Relaxed point defects in LaSeCdAs (P3m1)

Each is one defect in a periodic cell, named by the atoms that it adds and removes. Nearby atoms may have rearranged, and its site needn't be the most stable one. Unless it was free, the lattice is the bulk crystal's, which may come from another functional.

One Se vacancy (As18Cd18La18Se17), relaxed in r2SCAN+rVV10:
71
Lattice="-13.1697 0 0 6.5849 -11.4053 0 -19.7546 11.4053 13.8525" pbc="T T T"
La -6.585 -3.792 0.029
La -8.771 -0.005 0.029
La -4.399 -0.005 0.029
La -8.812 -7.585 0.058
La -4.358 -7.585 0.058
La 0 -7.614 0.055
La -10.965 -3.796 0.055
La -2.204 -3.796 0.055
La -13.17 -0.037 0.058
Se -2.205 -8.878 1.604
Se 2.205 -8.878 1.604
Se -8.768 -5.074 1.604
Se -4.401 -5.074 1.604
Se 0 -5.069 1.598
Se -10.974 -1.255 1.604
Se -6.585 -1.267 1.606
Se -2.196 -1.255 1.604
Cd -13.17 2.535 3.171
Cd -13.17 -5.069 4.244
Cd -8.761 -5.077 4.257
Cd -4.409 -5.077 4.257
Cd -6.585 -1.267 4.251
Cd -15.367 -1.247 4.257
Cd -10.973 -1.247 4.257
Cd -17.543 2.522 4.257
Cd -8.796 2.522 4.257
As -6.585 -6.407 5.108
As -15.303 1.303 5.108
As -11.036 1.303 5.108
As -10.983 -6.332 5.215
As -2.187 -6.332 5.215
As -13.17 -2.544 5.215
As -8.785 -2.537 5.213
As -4.385 -2.537 5.213
As -6.585 1.273 5.213
La -6.585 -3.828 6.931
La -17.537 0.013 6.931
La -13.17 0.045 6.869
La -8.802 0.013 6.931
La -15.326 3.779 6.869
La -11.014 3.779 6.869
La -15.369 -3.799 6.974
La -10.971 -3.799 6.974
La -19.755 3.797 6.974
Se -19.755 -1.267 8.496
Se -15.339 -1.241 8.52
Se -11 -1.241 8.52
Se -21.985 2.544 8.52
Se -17.524 2.544 8.52
Se -13.17 2.535 8.521
Se -24.154 6.301 8.52
Se -15.355 6.301 8.52
Se -19.755 6.336 8.563
Cd -19.755 -1.267 11.12
Cd -15.365 -1.254 11.145
Cd -10.974 -1.254 11.145
Cd -21.961 2.528 11.145
Cd -17.548 2.528 11.145
Cd -13.17 2.535 11.143
Cd -24.156 6.33 11.145
Cd -15.353 6.33 11.145
Cd -19.755 6.336 11.186
As -19.755 1.269 12.134
As -28.536 8.87 12.134
As -24.143 8.87 12.134
As -24.166 1.28 12.198
As -15.343 1.28 12.198
As -26.339 5.044 12.198
As -21.971 5.056 12.175
As -17.538 5.056 12.175
As -19.755 8.896 12.175
